Relaxed structures: Fm-3m MgO(100) on I4/mmm Ca2ZnN2(001)

8 cells of MgO(100) on 5 of Ca2ZnN2(001), with [010] along [2-10]; the film is strained by −4.8% and −4.8% in the plane and +3.0% along its normal. The learned potential PET-MAD placed the film on the substrate, for up to three pairs of terminations. DFT then relaxed up to 6 Å on each side of the interface, with the rest of the substrate held and the rest of the film rigid, and the same atoms of each slab alone.

The interface (40 Ca, 72 Mg, 40 N, 72 O and 20 Zn atoms), relaxed in r2SCAN+rVV10:
244
Lattice="3.5633 7.1265 0 -7.1265 3.5633 0 0 0 56" pbc="T T F"
Ca 0.001 0.002 6.6
Ca -3.562 3.565 6.6
Ca 0.001 3.565 6.6
Ca -3.562 7.128 6.6
Ca 0.001 7.128 6.6
N -1.784 1.784 6.842
N -5.347 5.347 6.842
N -1.784 5.347 6.842
N 1.78 5.347 6.842
N -1.784 8.911 6.842
Zn -1.78 1.784 8.668
Zn -5.344 5.347 8.668
Zn -1.78 5.347 8.668
Zn 1.783 5.347 8.668
Zn -1.78 8.91 8.668
N -1.779 1.78 10.488
N -5.343 5.343 10.488
N -1.779 5.343 10.488
N 1.784 5.343 10.488
N -1.779 8.906 10.488
Ca 0 -0.001 10.691
Ca -3.563 3.562 10.691
Ca 0 3.562 10.691
Ca -3.563 7.126 10.691
Ca 0 7.126 10.691
Ca -1.782 1.782 12.857
Ca -5.345 5.345 12.857
Ca -1.782 5.345 12.857
Ca 1.782 5.345 12.857
Ca -1.782 8.908 12.857
N 0 0 13.07
N -3.563 3.563 13.07
N 0 3.563 13.07
N -3.563 7.127 13.07
N 0 7.127 13.07
Zn 0 0 14.896
Zn -3.563 3.563 14.896
Zn 0 3.563 14.896
Zn -3.563 7.127 14.896
Zn 0 7.127 14.896
N 0 0 16.723
N -3.563 3.563 16.723
N 0 3.563 16.723
N -3.563 7.127 16.723
N 0 7.127 16.723
Ca -1.782 1.782 16.935
Ca -5.345 5.345 16.935
Ca -1.782 5.345 16.935
Ca 1.782 5.345 16.935
Ca -1.782 8.908 16.935
Ca 0 0 19.122
Ca -3.563 3.563 19.122
Ca 0 3.563 19.122
Ca -3.563 7.127 19.122
Ca 0 7.127 19.122
N -1.782 1.782 19.335
N -5.345 5.345 19.335
N -1.782 5.345 19.335
N 1.782 5.345 19.335
N -1.782 8.908 19.335
Zn -1.782 1.782 21.161
Zn -5.345 5.345 21.161
Zn -1.782 5.345 21.161
Zn 1.782 5.345 21.161
Zn -1.782 8.908 21.161
N -1.782 1.782 22.988
N -5.345 5.345 22.988
N -1.782 5.345 22.988
N 1.782 5.345 22.988
N -1.782 8.908 22.988
Ca 0 0 23.2
Ca -3.563 3.563 23.2
Ca 0 3.563 23.2
Ca -3.563 7.127 23.2
Ca 0 7.127 23.2
Ca -1.781 1.783 25.384
Ca 1.777 5.34 25.359
Ca -5.348 5.352 25.374
Ca -1.776 5.353 25.359
Ca -1.776 8.904 25.374
N 0.002 3.568 25.537
N -3.562 7.128 25.532
N 0 7.125 25.535
N -0.003 0.002 25.663
N -3.557 3.564 25.664
Zn -3.562 7.134 27.344
Zn 0.05 7.131 27.348
Zn -0.047 3.564 27.351
Zn -3.564 3.631 27.488
Zn -3.552 10.634 27.487
N -3.562 7.137 29.149
N -0.064 3.538 29.157
N 0.073 7.163 29.154
N -3.598 3.664 29.331
N -3.517 10.614 29.33
Ca 1.827 5.262 29.426
Ca -5.451 5.376 29.377
Ca -1.821 5.439 29.421
Ca -1.659 8.903 29.385
Ca -1.77 1.774 29.497
Mg -3.902 3.971 31.524
Mg -3.2 10.348 31.517
O -5.734 4.982 31.796
O -1.367 9.34 31.795
O -2.187 3.118 32.123
O -3.058 5.778 32.074
O 2.21 7.657 32.101
O -4.04 8.549 32.074
Mg -0.38 2.297 32.214
Mg -4.842 6.729 32.175
Mg -2.255 7.598 32.19
Mg 0.404 8.477 32.231
O 0.493 4.075 32.283
O -0.463 6.697 32.298
Mg -1.299 4.902 32.362
Mg 1.328 5.87 32.356
O -0.411 2.26 34.323
Mg -2.239 3.149 34.34
Mg -5.75 4.901 34.32
Mg -3.119 5.797 34.336
O -4.868 6.708 34.308
O -2.23 7.622 34.314
Mg 2.269 7.62 34.341
Mg -3.98 8.533 34.334
O 0.441 8.509 34.331
Mg -1.348 9.429 34.341
O -3.999 4.035 34.408
Mg 0.481 4.038 34.389
O -1.327 4.923 34.398
O 1.358 5.846 34.395
Mg -0.451 6.729 34.394
O -3.1 10.295 34.406
Mg -0.426 2.262 36.526
O -2.207 3.15 36.526
Mg -3.996 4.045 36.518
O 0.466 4.047 36.517
O -5.774 4.947 36.535
Mg -1.326 4.933 36.528
O -3.1 5.833 36.524
Mg 1.356 5.835 36.527
Mg -4.878 6.716 36.526
O -0.436 6.722 36.519
Mg -2.22 7.615 36.529
O 2.236 7.619 36.525
O -3.997 8.498 36.523
Mg 0.457 8.507 36.528
O -1.323 9.385 36.534
Mg -3.102 10.288 36.517
O -0.43 2.267 38.688
Mg -2.212 3.158 38.688
O -3.994 4.049 38.688
Mg 0.46 4.049 38.688
Mg -5.775 4.939 38.688
O -1.321 4.939 38.688
Mg -3.103 5.83 38.688
O 1.351 5.83 38.688
O -4.884 6.721 38.688
Mg -0.43 6.721 38.688
O -2.212 7.612 38.688
Mg 2.242 7.612 38.688
Mg -3.994 8.503 38.688
O 0.46 8.503 38.688
Mg -1.321 9.393 38.688
O -3.103 10.284 38.688
Mg -0.43 2.267 40.844
O -2.212 3.158 40.844
Mg -3.994 4.049 40.844
O 0.46 4.049 40.844
O -5.775 4.939 40.844
Mg -1.321 4.939 40.844
O -3.103 5.83 40.844
Mg 1.351 5.83 40.844
Mg -4.884 6.721 40.844
O -0.43 6.721 40.844
Mg -2.212 7.612 40.844
O 2.242 7.612 40.844
O -3.994 8.503 40.844
Mg 0.46 8.503 40.844
O -1.321 9.393 40.844
Mg -3.103 10.284 40.844
O -0.43 2.267 43.001
Mg -2.212 3.158 43.001
O -3.994 4.049 43.001
Mg 0.46 4.049 43.001
Mg -5.775 4.939 43.001
O -1.321 4.939 43.001
Mg -3.103 5.83 43.001
O 1.351 5.83 43.001
O -4.884 6.721 43.001
Mg -0.43 6.721 43.001
O -2.212 7.612 43.001
Mg 2.242 7.612 43.001
Mg -3.994 8.503 43.001
O 0.46 8.503 43.001
Mg -1.321 9.393 43.001
O -3.103 10.284 43.001
O -2.214 3.158 45.139
O 0.459 4.048 45.139
O -5.777 4.939 45.139
O -3.104 5.83 45.139
O -0.432 6.721 45.139
O 2.24 7.612 45.139
O -3.995 8.502 45.139
O -1.323 9.393 45.139
Mg -0.432 2.267 45.16
Mg -3.995 4.048 45.16
Mg -1.323 4.939 45.16
Mg 1.35 5.83 45.16
Mg -4.886 6.721 45.16
Mg -2.214 7.611 45.16
Mg 0.459 8.502 45.16
Mg -3.104 10.284 45.16
O -0.433 2.266 47.291
Mg -2.215 3.157 47.311
O -3.997 4.048 47.291
Mg 0.457 4.048 47.311
Mg -5.778 4.939 47.311
O -1.324 4.939 47.291
Mg -3.106 5.83 47.311
O 1.348 5.83 47.291
O -4.887 6.721 47.291
Mg -0.433 6.72 47.311
O -2.215 7.611 47.291
Mg 2.239 7.611 47.311
Mg -3.997 8.502 47.311
O 0.458 8.502 47.291
Mg -1.324 9.393 47.311
O -3.106 10.284 47.291
Mg -0.434 2.266 49.462
O -2.216 3.157 49.469
Mg -3.997 4.048 49.462
O 0.457 4.048 49.469
O -5.779 4.939 49.469
Mg -1.325 4.939 49.462
O -3.106 5.83 49.469
Mg 1.348 5.83 49.462
Mg -4.888 6.72 49.462
O -0.434 6.721 49.469
Mg -2.216 7.611 49.462
O 2.239 7.611 49.469
O -3.997 8.502 49.469
Mg 0.457 8.502 49.462
O -1.325 9.393 49.469
Mg -3.106 10.284 49.462

The strained slab of Fm-3m MgO(100) alone (72 Mg and 72 O atoms), relaxed in r2SCAN+rVV10:
144
Lattice="3.5633 7.1265 0 -7.1265 3.5633 0 0 0 30.72" pbc="T T F"
Mg -0.424 2.269 6.714
O -2.206 3.16 6.679
Mg -3.987 4.051 6.714
O 0.467 4.051 6.679
O -5.769 4.941 6.679
Mg -1.315 4.941 6.714
O -3.097 5.832 6.679
Mg 1.357 5.832 6.714
Mg -4.878 6.723 6.714
O -0.424 6.723 6.679
Mg -2.206 7.614 6.714
O 2.248 7.614 6.679
O -3.988 8.505 6.679
Mg 0.467 8.505 6.714
O -1.315 9.396 6.679
Mg -3.097 10.286 6.714
O -0.424 2.269 8.871
Mg -2.206 3.16 8.866
O -3.987 4.051 8.871
Mg 0.467 4.051 8.866
Mg -5.769 4.941 8.866
O -1.315 4.941 8.871
Mg -3.097 5.832 8.866
O 1.357 5.832 8.871
O -4.878 6.723 8.871
Mg -0.424 6.723 8.866
O -2.206 7.614 8.871
Mg 2.248 7.614 8.866
Mg -3.987 8.505 8.866
O 0.467 8.505 8.871
Mg -1.315 9.396 8.866
O -3.097 10.286 8.871
Mg -0.424 2.269 11.037
O -2.206 3.16 11.037
Mg -3.987 4.051 11.037
O 0.467 4.051 11.037
O -5.769 4.941 11.037
Mg -1.315 4.941 11.037
O -3.096 5.832 11.037
Mg 1.358 5.832 11.037
Mg -4.878 6.723 11.037
O -0.424 6.723 11.037
Mg -2.206 7.614 11.037
O 2.248 7.614 11.037
O -3.987 8.505 11.037
Mg 0.467 8.505 11.037
O -1.315 9.396 11.037
Mg -3.096 10.286 11.037
O -0.424 2.269 13.204
Mg -2.205 3.16 13.204
O -3.987 4.051 13.204
Mg 0.467 4.051 13.204
Mg -5.769 4.941 13.204
O -1.315 4.941 13.204
Mg -3.096 5.832 13.204
O 1.358 5.832 13.204
O -4.878 6.723 13.204
Mg -0.424 6.723 13.204
O -2.205 7.614 13.204
Mg 2.249 7.614 13.204
Mg -3.987 8.505 13.204
O 0.467 8.505 13.204
Mg -1.315 9.396 13.204
O -3.096 10.286 13.204
Mg -0.424 2.269 15.36
O -2.205 3.16 15.36
Mg -3.987 4.051 15.36
O 0.467 4.051 15.36
O -5.769 4.941 15.36
Mg -1.315 4.941 15.36
O -3.096 5.832 15.36
Mg 1.358 5.832 15.36
Mg -4.878 6.723 15.36
O -0.424 6.723 15.36
Mg -2.205 7.614 15.36
O 2.249 7.614 15.36
O -3.987 8.505 15.36
Mg 0.467 8.505 15.36
O -1.315 9.396 15.36
Mg -3.096 10.286 15.36
O -0.424 2.269 17.516
Mg -2.205 3.16 17.516
O -3.987 4.051 17.516
Mg 0.467 4.051 17.516
Mg -5.769 4.941 17.516
O -1.315 4.941 17.516
Mg -3.096 5.832 17.516
O 1.358 5.832 17.516
O -4.878 6.723 17.516
Mg -0.424 6.723 17.516
O -2.205 7.614 17.516
Mg 2.249 7.614 17.516
Mg -3.987 8.505 17.516
O 0.467 8.505 17.516
Mg -1.315 9.396 17.516
O -3.096 10.286 17.516
Mg -0.425 2.269 19.676
O -2.207 3.16 19.654
Mg -3.989 4.05 19.676
O 0.465 4.051 19.654
O -5.77 4.941 19.654
Mg -1.316 4.941 19.676
O -3.098 5.832 19.654
Mg 1.356 5.832 19.676
Mg -4.879 6.723 19.676
O -0.425 6.723 19.654
Mg -2.207 7.614 19.676
O 2.247 7.614 19.654
O -3.989 8.505 19.654
Mg 0.465 8.504 19.676
O -1.316 9.395 19.654
Mg -3.098 10.286 19.676
O -0.427 2.268 21.807
Mg -2.208 3.159 21.827
Mg 0.464 4.05 21.827
O -3.99 4.05 21.807
Mg -5.772 4.941 21.827
O -1.317 4.941 21.807
Mg -3.099 5.832 21.827
O 1.355 5.832 21.807
O -4.881 6.723 21.807
Mg -0.427 6.722 21.827
O -2.208 7.613 21.807
Mg 2.246 7.613 21.827
Mg -3.99 8.504 21.827
O 0.464 8.504 21.807
Mg -1.317 9.395 21.827
O -3.099 10.286 21.807
Mg -0.427 2.268 23.978
O -2.209 3.159 23.985
Mg -3.991 4.05 23.978
O 0.464 4.05 23.985
O -5.772 4.941 23.985
Mg -1.318 4.941 23.978
O -3.1 5.832 23.985
Mg 1.354 5.832 23.978
Mg -4.881 6.723 23.978
O -0.427 6.723 23.985
Mg -2.209 7.613 23.978
O 2.245 7.613 23.985
O -3.99 8.504 23.985
Mg 0.463 8.504 23.978
O -1.318 9.395 23.985
Mg -3.1 10.286 23.978
